Relaxed crystal structures

Sc3Rh5Si2 (P4/mbm), relaxed in r2SCAN:
{"group": "P4/mbm", "cell": {"a": 9.541, "c": 3.423}, "sites": [["Sc", "2a", 0, 0, 0], ["Sc", "4g", 0.1723, 0.6723, 0], ["Rh", "2c", 0, 0.5, 0.5], ["Rh", "8j", 0.071, 0.214, 0.5], ["Si", "4g", 0.3738, 0.8738, 0]]}

CaScRh2 (P4/mmm), relaxed in r2SCAN:
{"group": "P4/mmm", "cell": {"a": 3.255, "c": 6.808}, "sites": [["Ca", "1a", 0, 0, 0], ["Sc", "1b", 0, 0, 0.5], ["Rh", "2h", 0.5, 0.5, 0.2799]]}

ScMg2Rh3 (P-3m1), relaxed in r2SCAN:
{"group": "P-3m1", "cell": {"a": 4.43, "c": 5.396}, "sites": [["Sc", "1a", 0, 0, 0], ["Mg", "2d", "1/3", "2/3", 0.3386], ["Rh", "1b", 0, 0, 0.5], ["Rh", "2d", "1/3", "2/3", 0.8324]]}

ScMg2Rh3 (P4/mmm), relaxed in r2SCAN:
{"group": "P4/mmm", "cell": {"a": 3.148, "c": 9.286}, "sites": [["Sc", "1a", 0, 0, 0], ["Mg", "2g", 0, 0, 0.3395], ["Rh", "2h", 0.5, 0.5, 0.1689], ["Rh", "1d", 0.5, 0.5, 0.5]]}
